Relaxed surfaces of InCu3 (Pm-3m)

Miller indices refer to the conventional cell with roughly a = 3.8 Å. A slab's termination, or an adsorbate's site, needn't be the most stable one. Unless it was free, the lattice is the bulk crystal's, which may come from another functional.

A (111) slab (21 Cu and 7 In atoms), relaxed in r2SCAN:
28
Lattice="5.3874 0 0 2.6937 4.6656 0 0 0 27.5364" pbc="T T F"
In 5.387 3.11 6.871
Cu 1.27 0.733 7.301
Cu 4.117 0.733 7.301
Cu 2.694 3.199 7.301
In 2.694 1.555 9.373
Cu 5.387 1.607 9.391
Cu 4.086 3.862 9.391
Cu 6.689 3.862 9.391
In 0 0 11.557
Cu 2.694 0.005 11.58
Cu 1.351 2.33 11.58
Cu 4.036 2.33 11.58
Cu 1.347 0.778 13.768
Cu 4.041 0.778 13.768
Cu 2.694 3.11 13.768
In 5.387 3.11 13.768
In 2.694 1.555 15.98
Cu 5.387 1.55 15.957
Cu 4.036 3.891 15.957
Cu 6.739 3.891 15.957
Cu 4.086 2.359 18.146
Cu 6.689 2.359 18.146
Cu 5.387 4.614 18.146
In 0 0 18.163
Cu 1.424 0.822 20.235
Cu 3.964 0.822 20.235
Cu 2.694 3.022 20.235
In 5.387 3.11 20.665

A (211) slab (42 Cu and 14 In atoms), relaxed in r2SCAN:
56
Lattice="5.3874 0 0 0 13.1964 0 0 0 25.2265" pbc="T T F"
In 2.694 11.548 7.38
Cu 0 11.733 7.881
Cu 1.32 0.557 8.111
Cu 4.068 0.557 8.111
In 0 2.766 8.204
Cu 1.271 6.805 8.186
Cu 4.116 6.805 8.186
In 0 9.074 8.201
Cu 2.694 8.922 8.826
Cu 2.694 2.544 8.853
Cu 1.377 4.599 9.41
Cu 4.01 4.599 9.41
Cu 1.38 10.871 9.735
Cu 4.007 10.871 9.735
In 2.694 0 10.289
In 2.694 6.704 10.331
Cu 0 13.163 10.287
Cu 0 6.717 10.374
Cu 1.271 2.197 10.893
Cu 4.117 2.197 10.893
Cu 1.282 8.801 11.147
Cu 4.106 8.801 11.147
In 0 4.396 11.739
Cu 2.694 4.382 11.687
In 0 11.001 12.018
Cu 2.694 11.018 11.965
Cu 1.347 0 12.613
Cu 4.041 0 12.613
Cu 1.347 6.598 12.613
Cu 4.041 6.598 12.613
In 2.694 2.196 13.209
Cu 0 2.178 13.261
Cu 0 8.814 13.539
In 2.694 8.8 13.488
Cu 1.412 4.395 14.079
Cu 3.975 4.395 14.079
Cu 1.423 10.999 14.333
Cu 3.964 10.999 14.333
In 0 0 14.938
Cu 2.694 0.033 14.939
In 0 6.493 14.896
Cu 2.694 6.48 14.852
Cu 1.313 2.326 15.491
Cu 4.074 2.326 15.491
Cu 1.316 8.597 15.817
Cu 4.071 8.597 15.817
Cu 0 4.275 16.4
Cu 0 10.652 16.374
In 2.694 4.122 17.026
Cu 1.423 6.391 17.041
Cu 3.965 6.391 17.041
In 2.694 10.43 17.023
Cu 1.374 12.64 17.116
Cu 4.014 12.64 17.116
Cu 2.694 1.464 17.346
In 0 1.649 17.847

A (110) slab (36 Cu and 12 In atoms), relaxed in r2SCAN:
48
Lattice="5.3874 0 0 0 7.6189 0 0 0 30.5022" pbc="T T F"
Cu 1.444 5.714 7.591
Cu 3.943 5.714 7.591
In 0 0.217 8.202
In 0 3.592 8.202
Cu 2.694 3.813 8.582
Cu 2.694 7.616 8.582
Cu 1.334 1.905 9.818
Cu 4.054 1.905 9.818
Cu 1.255 5.714 10.018
Cu 4.133 5.714 10.018
Cu 0 0.064 11.144
Cu 0 3.746 11.144
In 2.694 0.033 11.209
In 2.694 3.777 11.209
Cu 1.35 1.905 12.589
Cu 4.038 1.905 12.589
Cu 1.361 5.714 12.574
Cu 4.027 5.714 12.574
In 0 3.819 13.882
Cu 2.694 3.811 13.914
In 0 7.61 13.882
Cu 2.694 7.618 13.914
Cu 1.353 5.714 15.248
Cu 4.034 5.714 15.248
Cu 1.341 1.905 15.254
Cu 4.047 1.905 15.254
Cu 0 0.001 16.588
In 2.694 0.009 16.62
Cu 0 3.808 16.588
In 2.694 3.8 16.62
Cu 1.333 1.905 17.928
Cu 4.055 1.905 17.928
Cu 1.344 5.714 17.913
Cu 4.044 5.714 17.913
In 0 3.842 19.293
In 0 7.586 19.293
Cu 2.694 3.873 19.358
Cu 2.694 7.555 19.358
Cu 1.439 1.905 20.484
Cu 3.948 1.905 20.484
Cu 1.36 5.714 20.684
Cu 4.027 5.714 20.684
Cu 0 0.003 21.92
Cu 0 3.806 21.92
In 2.694 4.027 22.301
In 2.694 7.402 22.301
Cu 1.249 1.905 22.912
Cu 4.138 1.905 22.912

A (221) slab (54 Cu and 18 In atoms), relaxed in r2SCAN:
72
Lattice="5.3874 0 0 0 16.1622 0 0 0 25.7684" pbc="T T F"
In 2.694 15.3 7.114
Cu 0 15.284 7.476
In 2.694 2.476 7.954
Cu 1.214 4.649 8.114
Cu 4.174 4.649 8.114
In 0 10.862 8.086
Cu 1.403 13.143 8.066
Cu 3.985 13.143 8.066
Cu 0 2.522 8.497
Cu 2.694 11.009 8.511
Cu 1.261 8.722 9.071
Cu 4.127 8.722 9.071
Cu 1.399 0.47 9.153
Cu 3.988 0.47 9.153
In 2.694 6.468 9.227
Cu 0 6.483 9.423
In 0 14.471 9.935
Cu 2.694 14.515 9.932
Cu 1.451 3.849 10.378
Cu 3.936 3.849 10.378
Cu 1.319 12.2 10.429
Cu 4.069 12.2 10.429
In 2.694 9.945 10.928
Cu 0 10.028 10.917
Cu 2.694 1.697 11.047
In 0 1.71 11.07
Cu 1.362 7.617 11.401
Cu 4.025 7.617 11.401
Cu 1.351 15.73 11.881
Cu 4.036 15.73 11.881
In 0 5.361 12.003
Cu 2.694 5.408 12.02
Cu 0 13.518 12.412
In 2.694 13.485 12.407
Cu 1.347 3.143 12.884
Cu 4.041 3.143 12.884
Cu 1.347 11.224 12.884
Cu 4.041 11.224 12.884
Cu 2.694 8.929 13.357
In 0 8.963 13.361
Cu 0 0.878 13.749
In 2.694 0.924 13.766
Cu 1.343 6.717 13.888
Cu 4.045 6.717 13.888
Cu 1.331 14.831 14.367
Cu 4.056 14.831 14.367
Cu 0 4.588 14.721
In 2.694 4.575 14.699
In 0 12.502 14.84
Cu 2.694 12.42 14.852
Cu 1.375 10.247 15.339
Cu 4.012 10.247 15.339
Cu 1.242 2.436 15.391
Cu 4.145 2.436 15.391
Cu 0 7.933 15.836
In 2.694 7.976 15.834
Cu 2.694 15.964 16.346
In 0 15.98 16.542
Cu 1.294 5.815 16.615
Cu 4.093 5.815 16.615
Cu 1.433 13.725 16.697
Cu 3.954 13.725 16.697
Cu 2.694 3.763 17.271
Cu 0 11.439 17.257
Cu 1.48 1.636 17.655
Cu 3.908 1.636 17.655
Cu 1.291 9.305 17.702
Cu 4.097 9.305 17.702
In 2.694 11.586 17.682
In 0 3.809 17.814
Cu 2.694 7.163 18.293
In 0 7.148 18.654

A (311) slab (27 Cu and 9 In atoms), relaxed in r2SCAN:
36
Lattice="5.3874 0 0 2.6937 8.934 0 0 0 23.5288" pbc="T T F"
In 2.697 4.292 7.231
Cu 4.004 8.715 7.397
Cu 6.766 8.715 7.395
In 5.383 1.934 7.82
Cu 5.388 4.542 7.793
Cu 3.972 6.423 8.189
Cu 6.806 6.423 8.186
Cu 2.691 1.686 8.406
Cu 1.393 3.502 9.548
In 5.389 8.173 9.541
Cu 3.99 3.501 9.551
Cu 2.695 8.258 9.553
Cu 5.384 5.605 10.395
In 2.691 5.692 10.486
Cu 1.304 1.202 10.69
Cu 4.086 1.2 10.691
Cu 2.694 3.249 11.764
In 5.387 3.249 11.764
Cu 4.041 7.716 11.764
Cu 6.734 7.716 11.764
Cu 4.084 5.296 12.839
Cu 6.689 5.298 12.838
In 2.696 0.806 13.042
Cu 5.391 0.893 13.134
Cu 1.397 2.997 13.978
Cu 3.994 2.996 13.981
Cu 5.387 7.174 13.975
In 2.692 7.258 13.988
Cu 2.697 4.811 15.122
Cu 1.416 0.075 15.34
Cu 3.969 0.074 15.343
Cu 5.387 1.956 15.735
In 5.392 4.563 15.709
Cu 4.077 6.717 16.132
Cu 6.702 6.716 16.134
In 2.69 2.205 16.298

A (221) slab (27 Cu and 9 In atoms), relaxed in r2SCAN with the first 16 atoms held:
36
Lattice="5.3874 0 0 2.6937 8.0811 0 0 0 25.1335" pbc="T T F"
Cu 1.347 4.041 10.345
Cu 4.041 4.041 10.345
Cu 2.694 1.796 10.979
In 5.387 1.796 10.979
Cu 4.041 7.632 11.614
Cu 6.734 7.632 11.614
Cu 2.694 5.387 12.249
In 5.387 5.387 12.249
Cu 1.347 3.143 12.884
Cu 4.041 3.143 12.884
In 2.694 0.898 13.519
Cu 5.387 0.898 13.519
Cu 4.041 6.734 14.154
Cu 6.734 6.734 14.154
In 2.694 4.49 14.789
Cu 5.387 4.49 14.789
In 5.387 7.165 7.046
Cu 2.694 7.12 7.343
Cu 4.108 4.933 7.956
Cu 6.667 4.933 7.956
In 2.694 2.666 8.097
Cu 5.387 2.787 8.489
Cu 1.374 0.517 9.024
Cu 4.014 0.517 9.024
In 2.694 6.315 9.754
Cu 5.387 6.375 9.754
Cu 1.262 2.279 15.304
Cu 4.125 2.279 15.304
Cu 5.387 8.039 16.121
In 2.694 8.016 16.283
Cu 4.131 5.838 16.584
Cu 6.644 5.838 16.584
Cu 2.694 3.765 17.307
Cu 1.473 1.644 17.621
Cu 3.915 1.644 17.621
In 5.387 3.827 17.763

A (211) slab (21 Cu and 7 In atoms), relaxed in r2SCAN with the first 12 atoms held:
28
Lattice="5.3874 0 0 0 6.5982 0 0 0 24.4489" pbc="T T F"
Cu 0 0 10.28
In 2.694 0 10.28
Cu 1.347 2.199 11.058
Cu 4.041 2.199 11.058
In 0 4.399 11.836
Cu 2.694 4.399 11.836
Cu 1.347 0 12.613
Cu 4.041 0 12.613
Cu 0 2.199 13.391
In 2.694 2.199 13.391
Cu 1.347 4.399 14.168
Cu 4.041 4.399 14.168
In 2.694 4.613 7.08
Cu 0 4.794 7.518
Cu 1.343 0.135 8.043
Cu 4.044 0.135 8.043
In 0 2.315 8.382
Cu 2.694 2.26 8.798
Cu 1.383 4.34 9.557
Cu 4.004 4.34 9.557
Cu 2.694 6.536 14.84
In 0 0.023 14.904
Cu 1.315 2.218 15.762
Cu 4.072 2.218 15.762
Cu 0 4.321 16.368
In 2.694 4.213 16.86
Cu 1.432 6.528 17.015
Cu 3.955 6.528 17.015
